Relaxed structures from a DFT study of one V atom on free-standing pristine monolayer 1H-MoSe2

They can include metastable forms and reference structures, such as a clean host or a free molecule. Learned potentials proposed many of the starting structures, and made any amorphous part.

A slab (Mo27Se54V, net moment 3 μB), relaxed in r2SCAN+rVV10:
82
Lattice="14.8664 8.5831 0 -14.8664 8.5831 0 0 0 17" pbc="T T F"
Se 3.303 3.811 6.145
Se 6.613 3.819 6.143
Se -8.262 6.675 6.135
Se -4.955 6.675 6.135
Se -1.653 6.668 6.143
Se 1.649 6.675 6.135
Se 4.956 6.675 6.135
Se -9.915 9.539 6.145
Se -6.608 9.538 6.135
Se -3.301 9.538 6.144
Se -0.005 9.538 6.144
Se 3.302 9.538 6.135
Se 6.609 9.539 6.145
Se 4.947 12.402 6.143
Se 8.257 12.394 6.145
Se 1.649 0.953 6.167
Se -3.305 3.804 6.157
Se -0.001 3.804 6.157
Se -11.573 6.681 6.157
Se 8.267 6.681 6.157
Se 11.587 6.69 6.236
Se 9.911 9.536 6.167
Se 13.213 9.508 6.237
Se -4.948 12.403 6.157
Se -1.653 12.4 6.167
Se 1.642 12.403 6.157
Se -0.026 15.273 6.236
Mo 0.028 1.921 7.837
Mo 3.308 1.911 7.814
Mo -8.262 4.77 7.797
Mo -4.961 4.776 7.801
Mo -1.653 4.77 7.812
Mo 1.655 4.776 7.801
Mo 4.956 4.77 7.797
Mo 8.257 4.768 7.812
Mo -13.189 7.648 7.837
Mo -9.903 7.629 7.801
Mo -6.608 7.629 7.792
Mo -3.306 7.627 7.797
Mo 0 7.627 7.797
Mo 3.302 7.629 7.792
Mo 6.597 7.63 7.801
Mo 9.883 7.648 7.837
Mo -8.258 10.491 7.797
Mo -4.961 10.483 7.801
Mo -1.653 10.484 7.814
Mo 1.655 10.483 7.801
Mo 4.952 10.491 7.797
Mo 8.252 10.494 7.814
Mo 11.532 10.504 7.837
Mo -3.302 13.319 7.837
Mo -0.004 13.319 7.837
Mo 3.304 13.351 7.812
Mo 13.214 7.629 7.921
Se 1.676 0.968 9.495
Se -6.615 3.825 9.46
Se -3.32 3.847 9.474
Se 0.014 3.847 9.474
Se 3.309 3.825 9.46
Se 6.601 3.812 9.459
Se -11.528 6.673 9.474
Se -8.252 6.676 9.455
Se -4.961 6.683 9.455
Se -1.653 6.682 9.459
Se 1.655 6.683 9.455
Se 4.946 6.676 9.455
Se 8.222 6.673 9.474
Se -9.9 9.538 9.461
Se -6.613 9.53 9.455
Se -3.31 9.526 9.461
Se 0.004 9.526 9.461
Se 3.307 9.53 9.455
Se 6.594 9.538 9.461
Se 9.884 9.551 9.495
Se -4.977 12.369 9.474
Se -1.653 12.369 9.495
Se 1.671 12.369 9.474
Se 4.96 12.395 9.459
Se -1.653 1.084 9.574
Se 11.449 6.611 9.574
Se 0.112 15.194 9.574
V 13.213 7.63 10.865

A slab (Mo27Se54V, net moment 3 μB), relaxed in r2SCAN+rVV10:
82
Lattice="14.8664 8.5831 0 -14.8664 8.5831 0 0 0 17" pbc="T T F"
Se -6.615 3.818 6.111
Se -3.306 3.818 6.124
Se 3.303 3.818 6.124
Se 6.612 3.818 6.11
Se -8.272 6.681 6.118
Se -4.96 6.678 6.107
Se -1.652 6.663 6.118
Se 1.649 6.663 6.118
Se 4.958 6.678 6.107
Se 8.27 6.68 6.118
Se -9.909 9.536 6.124
Se -6.605 9.539 6.107
Se -3.305 9.533 6.107
Se -0.001 9.53 6.11
Se 3.302 9.532 6.107
Se 6.603 9.539 6.107
Se 9.906 9.536 6.124
Se -4.947 12.405 6.118
Se -1.656 12.395 6.124
Se 1.654 12.395 6.123
Se 4.944 12.405 6.118
Se -1.649 0.951 6.193
Se 1.647 0.952 6.193
Se -0.001 3.79 6.157
Se -11.585 6.688 6.157
Se 11.583 6.688 6.157
Se -0.001 15.264 6.193
Mo -3.343 1.929 7.789
Mo -0.001 1.927 7.845
Mo 3.341 1.929 7.789
Mo -8.263 4.77 7.772
Mo -4.966 4.777 7.77
Mo -1.655 4.772 7.793
Mo 1.652 4.772 7.793
Mo 4.963 4.777 7.77
Mo 8.261 4.77 7.772
Mo -13.199 7.62 7.845
Mo -9.908 7.629 7.793
Mo -6.609 7.632 7.767
Mo -3.308 7.628 7.767
Mo -0.001 7.626 7.772
Mo 3.305 7.627 7.767
Mo 6.607 7.632 7.767
Mo 9.906 7.629 7.793
Mo 13.197 7.62 7.845
Mo -8.248 10.494 7.771
Mo -4.954 10.489 7.767
Mo -1.656 10.478 7.77
Mo 1.654 10.478 7.77
Mo 4.952 10.489 7.767
Mo 8.246 10.493 7.77
Mo -3.307 13.348 7.793
Mo -0.001 13.307 7.788
Mo 3.305 13.348 7.793
Se -6.615 3.818 9.428
Se -3.33 3.842 9.442
Se 3.328 3.842 9.442
Se 6.613 3.818 9.429
Se -8.249 6.673 9.436
Se -4.961 6.683 9.427
Se -1.657 6.687 9.436
Se 1.654 6.687 9.436
Se 4.959 6.683 9.427
Se 8.246 6.673 9.436
Se -9.876 9.545 9.443
Se -6.6 9.537 9.426
Se -3.308 9.529 9.426
Se -0.001 9.529 9.428
Se 3.306 9.529 9.426
Se 6.598 9.537 9.426
Se 9.874 9.545 9.442
Se -4.964 12.389 9.436
Se -1.663 12.363 9.442
Se 1.661 12.363 9.442
Se 4.962 12.389 9.436
Se -1.736 1.002 9.527
Se 1.735 1.002 9.527
Se -0.001 3.85 9.476
Se -11.533 6.658 9.476
Se 11.531 6.658 9.476
Se -0.001 15.163 9.528
V -0.001 0.002 10.893

A slab (Mo27Se54V, net moment 3 μB), relaxed in r2SCAN+rVV10:
82
Lattice="14.8664 8.5831 0 -14.8664 8.5831 0 0 0 17" pbc="T T F"
Se -3.322 3.806 6.144
Se -4.984 6.668 6.142
Se -1.674 6.66 6.144
Se 8.238 6.66 6.144
Se 11.549 6.668 6.142
Se -3.326 9.524 6.135
Se -0.02 9.524 6.135
Se 3.282 9.517 6.142
Se 6.585 9.524 6.135
Se 9.891 9.525 6.135
Se -4.98 12.389 6.144
Se -1.673 12.388 6.135
Se 1.634 12.387 6.144
Se 4.931 12.388 6.144
Se 8.238 12.388 6.135
Se 1.656 0.957 6.237
Se -0.019 3.802 6.167
Se 3.282 3.773 6.237
Se 6.584 3.802 6.167
Se -8.289 6.67 6.157
Se 1.631 6.653 6.157
Se 4.934 6.653 6.156
Se -9.957 9.54 6.237
Se -6.638 9.53 6.157
Se 13.203 9.53 6.157
Se 3.282 15.249 6.167
Se -0.012 15.253 6.156
Mo -0.048 1.914 7.837
Mo -4.979 4.757 7.797
Mo -1.679 4.76 7.814
Mo 1.601 4.77 7.838
Mo 4.963 4.771 7.837
Mo 8.244 4.76 7.813
Mo -9.935 7.586 7.837
Mo -6.627 7.617 7.812
Mo -3.327 7.62 7.797
Mo -0.026 7.626 7.801
Mo 3.283 7.619 7.812
Mo 6.591 7.626 7.8
Mo 9.891 7.62 7.797
Mo 13.192 7.617 7.812
Mo -8.254 10.497 7.838
Mo -4.968 10.479 7.801
Mo -1.673 10.479 7.791
Mo 1.63 10.476 7.796
Mo 4.935 10.476 7.796
Mo 8.238 10.479 7.791
Mo 11.532 10.479 7.801
Mo -3.323 13.34 7.796
Mo -0.026 13.332 7.8
Mo 3.282 13.333 7.813
Mo 6.59 13.332 7.801
Mo 1.633 16.169 7.837
Mo 3.283 1.895 7.921
Se -3.338 3.804 9.46
Se -0.047 3.818 9.496
Se 6.612 3.818 9.495
Se -8.26 6.635 9.474
Se -4.971 6.661 9.459
Se -1.68 6.675 9.46
Se 1.615 6.696 9.474
Se 4.95 6.697 9.474
Se 8.245 6.675 9.46
Se 11.536 6.661 9.459
Se -6.593 9.522 9.474
Se -3.317 9.525 9.455
Se -0.025 9.532 9.455
Se 3.282 9.531 9.459
Se 6.59 9.532 9.454
Se 9.881 9.525 9.455
Se 13.158 9.522 9.474
Se -4.964 12.387 9.46
Se -1.677 12.379 9.454
Se 1.625 12.375 9.46
Se 4.94 12.375 9.46
Se 8.242 12.379 9.454
Se -0.042 15.218 9.474
Se 3.282 15.218 9.495
Se 1.517 0.877 9.574
Se 3.282 3.933 9.574
Se -9.819 9.459 9.575
V 3.282 1.894 10.865

A slab (Mo27Se54V, net moment 3 μB), relaxed in r2SCAN+rVV10:
82
Lattice="14.8664 8.5831 0 -14.8664 8.5831 0 0 0 17" pbc="T T F"
Se -1.653 1.307 6.669
Se 11.257 6.499 6.669
Se 0.304 15.082 6.669
Se -6.604 3.816 6.849
Se 3.298 3.815 6.848
Se 6.575 3.797 6.844
Se -8.236 6.663 6.848
Se -4.958 6.703 6.848
Se -1.653 6.712 6.844
Se 1.652 6.703 6.848
Se 4.931 6.663 6.848
Se -9.914 9.532 6.849
Se -6.631 9.522 6.848
Se -3.308 9.54 6.849
Se 0.002 9.54 6.849
Se 3.325 9.522 6.848
Se 6.608 9.532 6.849
Se 4.986 12.38 6.845
Se 1.649 0.953 6.874
Se -3.332 3.899 6.853
Se 0.026 3.899 6.852
Se -11.478 6.658 6.853
Se 8.172 6.658 6.853
Se 9.912 9.536 6.874
Se -5.015 12.332 6.853
Se 1.709 12.332 6.853
Se -1.653 12.399 6.874
Mo 13.214 7.631 7.531
Mo 3.305 1.909 8.507
Mo -3.294 1.987 8.5
Mo -0.012 1.987 8.5
Mo 8.209 4.74 8.508
Mo -4.974 4.809 8.511
Mo -1.653 4.825 8.508
Mo 1.668 4.809 8.511
Mo 4.941 4.759 8.512
Mo -9.869 7.624 8.511
Mo -6.608 7.629 8.513
Mo -3.304 7.646 8.512
Mo -0.002 7.646 8.512
Mo 3.303 7.63 8.513
Mo 6.563 7.624 8.511
Mo 9.847 7.58 8.5
Mo -8.275 10.483 8.512
Mo -4.983 10.455 8.511
Mo -1.653 10.487 8.507
Mo 1.677 10.455 8.511
Mo 4.97 10.483 8.512
Mo 8.256 10.492 8.507
Mo -3.379 13.321 8.5
Mo 0.073 13.321 8.5
Mo 3.351 13.323 8.508
Mo 6.62 13.342 8.512
Mo 1.714 16.163 8.5
V 13.214 7.63 9.547
Se 1.64 0.947 10.128
Se 9.921 9.53 10.128
Se -1.653 12.41 10.129
Se -6.602 3.811 10.172
Se 3.296 3.811 10.172
Se 6.579 3.799 10.178
Se -3.328 3.886 10.16
Se 0.022 3.886 10.16
Se -11.491 6.66 10.16
Se -8.239 6.663 10.177
Se -4.957 6.7 10.177
Se -1.653 6.708 10.178
Se 1.651 6.7 10.177
Se 4.933 6.663 10.177
Se 8.185 6.66 10.16
Se -9.918 9.533 10.172
Se -6.63 9.525 10.177
Se -3.305 9.544 10.173
Se -0.001 9.544 10.173
Se 3.324 9.525 10.177
Se 6.612 9.533 10.172
Se -5.007 12.342 10.16
Se 1.701 12.342 10.16
Se 4.982 12.382 10.178
Se -1.653 1.27 10.331
Se 11.289 6.518 10.331
Se 0.272 15.101 10.331

A slab (Mo27Se54V, net moment 3 μB), relaxed in r2SCAN+rVV10:
82
Lattice="14.8664 8.5831 0 -14.8664 8.5831 0 0 0 17" pbc="T T F"
Se -0.001 4.037 6.717
Se -3.484 15.145 6.734
Se 3.482 15.145 6.734
Se -6.577 3.796 6.843
Se -3.289 3.83 6.844
Se 3.286 3.829 6.843
Se 6.575 3.796 6.843
Se -8.195 6.649 6.837
Se 8.193 6.649 6.837
Se -4.935 6.677 6.835
Se 1.663 6.749 6.837
Se 4.933 6.677 6.836
Se -1.665 6.75 6.836
Se -9.902 9.515 6.847
Se -6.617 9.516 6.834
Se 6.614 9.516 6.834
Se 9.9 9.515 6.847
Se -3.316 9.558 6.834
Se -0.001 9.573 6.842
Se 3.314 9.557 6.834
Se -5.012 12.354 6.837
Se -1.67 12.404 6.844
Se 1.667 12.403 6.844
Se 5.01 12.353 6.837
Se -13.187 9.49 6.885
Se 13.185 9.491 6.885
Se -0.001 15.272 6.884
V -0.002 0.06 8.5
Mo -3.341 1.93 8.5
Mo 3.337 1.93 8.5
Mo -0.004 2.401 8.5
Mo -8.22 4.745 8.499
Mo 8.218 4.746 8.499
Mo -4.932 4.775 8.499
Mo 4.93 4.774 8.5
Mo -1.65 4.858 8.5
Mo 1.648 4.856 8.5
Mo -12.835 7.422 8.5
Mo 12.833 7.422 8.499
Mo -9.848 7.576 8.499
Mo -6.577 7.618 8.499
Mo 6.575 7.617 8.499
Mo 9.846 7.577 8.499
Mo -3.311 7.668 8.499
Mo -0.001 7.677 8.5
Mo 3.309 7.667 8.5
Mo -8.261 10.466 8.499
Mo -4.982 10.468 8.499
Mo -1.669 10.508 8.499
Mo 1.668 10.507 8.499
Mo 4.98 10.468 8.499
Mo 8.259 10.466 8.499
Mo -3.377 13.313 8.499
Mo -0.001 13.321 8.499
Mo 3.375 13.313 8.499
Se -13.187 9.49 10.115
Se 13.185 9.491 10.114
Se -0.001 15.272 10.116
Se -6.577 3.796 10.156
Se -3.289 3.83 10.156
Se 3.287 3.829 10.156
Se 6.575 3.796 10.156
Se -8.195 6.649 10.162
Se 8.193 6.649 10.162
Se -4.935 6.677 10.163
Se 1.663 6.75 10.162
Se 4.933 6.677 10.163
Se -1.665 6.75 10.163
Se -9.902 9.515 10.152
Se -6.617 9.516 10.165
Se 6.614 9.516 10.165
Se 9.9 9.515 10.153
Se -3.316 9.558 10.164
Se -0.001 9.573 10.157
Se 3.314 9.557 10.165
Se -5.012 12.354 10.162
Se -1.67 12.403 10.155
Se 1.667 12.403 10.155
Se 5.01 12.353 10.162
Se -0.001 4.038 10.283
Se -3.484 15.145 10.265
Se 3.482 15.145 10.265

A slab (Mo27Se54V, net moment 3 μB), relaxed in r2SCAN+rVV10:
82
Lattice="14.8664 8.5831 0 -14.8664 8.5831 0 0 0 17" pbc="T T F"
Se -2.186 1.261 6.215
Se -3.278 3.929 7.238
Se 9.825 9.456 7.238
Se 1.633 0.942 7.297
Se -6.617 3.819 7.291
Se 0.092 3.908 7.34
Se 8.236 6.627 7.334
Se -11.563 6.675 7.34
Se -8.272 6.682 7.328
Se -4.957 6.699 7.309
Se -1.623 6.72 7.334
Se 4.95 6.672 7.347
Se -6.618 9.523 7.342
Se -3.304 9.542 7.347
Se 6.586 9.525 7.309
Se 3.31 9.552 7.342
Se 4.944 12.405 7.327
Se -3.337 15.132 7.341
Se 0.001 15.278 7.296
Se 3.301 3.847 7.388
Se 1.679 6.729 7.355
Se -9.919 9.548 7.352
Se 0.004 9.552 7.353
Se -4.989 12.347 7.355
Se -8.271 12.385 7.353
Se -1.682 12.382 7.388
Se 1.638 12.397 7.352
V -0.828 0.478 7.815
Mo -3.297 1.903 8.713
Mo -4.943 4.771 8.937
Mo 8.262 10.477 8.937
Mo 3.308 1.911 9.026
Mo -8.258 4.767 8.972
Mo -1.614 4.792 8.961
Mo 4.968 4.776 9.021
Mo -9.918 7.631 9
Mo -6.613 7.612 8.987
Mo -3.307 7.632 8.984
Mo 6.603 7.63 8.985
Mo 9.909 7.585 8.961
Mo 0.022 7.66 9.015
Mo 3.324 7.664 9.015
Mo -8.259 10.479 9.009
Mo -4.977 10.455 9.015
Mo -1.653 10.475 9.021
Mo 1.662 10.494 9.009
Mo 4.968 10.502 8.987
Mo -6.623 13.316 9.015
Mo -0.001 13.343 9.026
Mo 3.299 13.355 9
Mo 1.677 16.195 9.011
Mo 0.297 2.178 9.12
Mo 1.68 4.876 9.055
Mo -3.383 13.272 9.055
Mo -1.734 15.819 9.12
Se -1.565 0.903 10.229
Se -3.276 3.718 10.509
Se 10.008 9.561 10.509
Se -6.579 3.798 10.602
Se -4.949 6.639 10.63
Se -8.257 6.658 10.646
Se -1.662 6.681 10.637
Se 8.249 6.681 10.637
Se 6.642 9.548 10.63
Se 4.972 12.404 10.646
Se 3.32 3.837 10.683
Se -11.55 6.667 10.668
Se 4.976 6.695 10.668
Se 1.682 6.765 10.704
Se -13.127 9.52 10.743
Se -9.901 9.537 10.669
Se -6.621 9.495 10.666
Se -3.311 9.509 10.668
Se 0.01 9.549 10.679
Se 3.333 9.568 10.666
Se -5.018 12.326 10.704
Se -8.266 12.382 10.679
Se -1.663 12.37 10.682
Se 1.657 12.387 10.669
Se 0.059 15.188 10.744
Se 0.001 3.994 10.785
Se -3.458 15.167 10.784

A slab (Mo27Se54V, net moment 3 μB), relaxed in r2SCAN+rVV10:
82
Lattice="14.8664 8.5831 0 -14.8664 8.5831 0 0 0 17" pbc="T T F"
Se 11.421 6.595 6.524
Se -1.687 1.12 6.69
Se 6.577 3.798 6.731
Se -3.34 3.862 6.7
Se 1.646 6.636 6.699
Se 4.953 6.615 6.706
Se -8.297 6.691 6.699
Se -4.997 6.723 6.656
Se -1.674 6.686 6.671
Se 8.25 6.668 6.699
Se -0.018 9.509 6.66
Se 3.324 9.478 6.656
Se 6.607 9.5 6.675
Se -6.662 9.566 6.706
Se -3.336 9.556 6.675
Se 9.913 9.568 6.694
Se 1.674 12.344 6.701
Se -4.968 12.395 6.699
Se -1.625 12.385 6.693
Se 4.953 12.374 6.671
Se 8.226 12.397 6.66
Se 0.126 15.146 6.689
Se 3.264 3.734 6.776
Se -0.018 3.804 6.76
Se -10.001 9.544 6.776
Se 3.285 15.249 6.76
Se 1.527 0.882 6.921
Mo 13.199 7.621 7.959
Mo -5.017 4.827 8.311
Mo -3.331 7.65 8.325
Mo -0.019 7.622 8.333
Mo 3.309 7.597 8.343
Mo -6.633 7.652 8.343
Mo 9.929 7.658 8.324
Mo 1.671 10.409 8.312
Mo -1.663 10.474 8.332
Mo 4.959 10.458 8.325
Mo 8.238 10.49 8.333
Mo 6.591 13.339 8.333
Mo -3.271 13.353 8.324
Mo -3.362 1.99 8.403
Mo 4.933 4.737 8.399
Mo -1.683 4.824 8.366
Mo 1.639 4.768 8.396
Mo 8.255 4.767 8.363
Mo -9.918 7.619 8.397
Mo 6.601 7.607 8.354
Mo -8.298 10.488 8.399
Mo -4.979 10.497 8.353
Mo 0.042 13.261 8.403
Mo 3.336 13.298 8.366
Mo 3.23 1.866 8.477
Mo -0.148 1.997 8.528
Mo 1.654 16.04 8.528
Se 11.761 6.791 9.886
Se 6.61 3.817 10.047
Se -3.411 3.958 9.994
Se -8.244 6.655 10.013
Se -4.985 6.713 9.989
Se -1.686 6.728 10.005
Se 1.641 6.7 10.013
Se 4.953 6.664 10.024
Se 8.292 6.688 9.998
V 14.015 8.091 10.002
Se -6.62 9.542 10.024
Se -3.321 9.54 9.996
Se -0.007 9.517 9.984
Se 3.321 9.493 9.989
Se 6.601 9.521 9.996
Se 9.87 9.546 10.007
Se 1.722 12.234 9.994
Se 4.983 12.344 10.005
Se -4.929 12.421 9.998
Se -1.665 12.359 10.007
Se 8.238 12.403 9.984
Se 3.273 3.809 10.083
Se -0.03 3.951 10.084
Se -9.932 9.515 10.083
Se 3.406 15.166 10.084
Se 1.501 0.868 10.17
Se -1.85 1.555 10.475
Se 0.421 14.787 10.476

A slab (Mo27Se54V, net moment 3 μB), relaxed in r2SCAN+rVV10:
82
Lattice="14.8664 8.5831 0 -14.8664 8.5831 0 0 0 17" pbc="T T F"
Se 12.876 9.729 5.825
V 13.955 9.105 7.619
Se 1.6 0.948 7.737
Se -0.024 15.301 7.737
Se -3.251 3.752 7.787
Se -0.018 3.78 7.824
Se 3.288 3.826 7.789
Se 6.61 3.818 7.775
Se -8.256 6.671 7.756
Se -4.938 6.653 7.766
Se -1.648 6.655 7.788
Se 1.644 6.658 7.788
Se 4.958 6.67 7.776
Se 8.276 6.677 7.788
Se 11.581 6.703 7.824
Se -9.925 9.547 7.77
Se -6.601 9.532 7.766
Se -3.301 9.532 7.776
Se -0.005 9.527 7.775
Se 3.308 9.528 7.766
Se 6.633 9.528 7.766
Se 9.989 9.517 7.787
Se -4.947 12.408 7.788
Se -1.673 12.401 7.789
Se 1.634 12.399 7.77
Se 4.958 12.391 7.756
Se 8.282 12.381 7.758
Se 3.295 15.26 7.761
Mo 3.28 1.911 9.435
Mo -4.939 4.741 9.424
Mo 4.955 4.763 9.437
Mo -9.916 7.628 9.413
Mo -6.601 7.616 9.416
Mo -3.302 7.621 9.431
Mo 0 7.626 9.442
Mo 3.305 7.627 9.431
Mo 6.612 7.626 9.431
Mo 11.673 10.423 9.432
Mo -8.259 10.486 9.422
Mo -4.956 10.485 9.431
Mo -1.65 10.488 9.437
Mo 1.653 10.488 9.423
Mo 4.967 10.486 9.416
Mo 8.288 10.484 9.424
Mo -6.608 13.347 9.442
Mo 6.615 13.343 9.411
Mo -0.018 13.364 9.435
Mo 3.299 13.351 9.413
Mo 1.645 16.213 9.431
Mo -1.645 4.752 9.459
Mo 1.647 4.767 9.468
Mo 9.925 7.627 9.459
Mo -3.308 13.351 9.468
Mo 0.009 1.934 9.552
Mo -1.674 16.186 9.553
Se -3.299 3.757 11.085
Se 3.31 3.803 11.102
Se -8.258 6.668 11.068
Se -4.953 6.654 11.079
Se -1.659 6.678 11.1
Se 1.658 6.691 11.104
Se 4.958 6.676 11.09
Se 8.251 6.676 11.1
Se -13.186 9.513 11.13
Se -9.916 9.536 11.074
Se -6.61 9.52 11.079
Se -3.305 9.529 11.09
Se 0.006 9.539 11.091
Se 3.313 9.542 11.079
Se 6.624 9.54 11.079
Se 9.96 9.556 11.085
Se -8.261 12.386 11.091
Se -4.968 12.38 11.104
Se -1.642 12.393 11.102
Se 1.647 12.397 11.074
Se 4.96 12.396 11.068
Se 8.268 12.389 11.075
Se 0.032 15.24 11.13
Se 3.307 15.253 11.072
Se -0.007 3.865 11.173
Se 11.512 6.651 11.173
Se 13.235 9.522 11.176
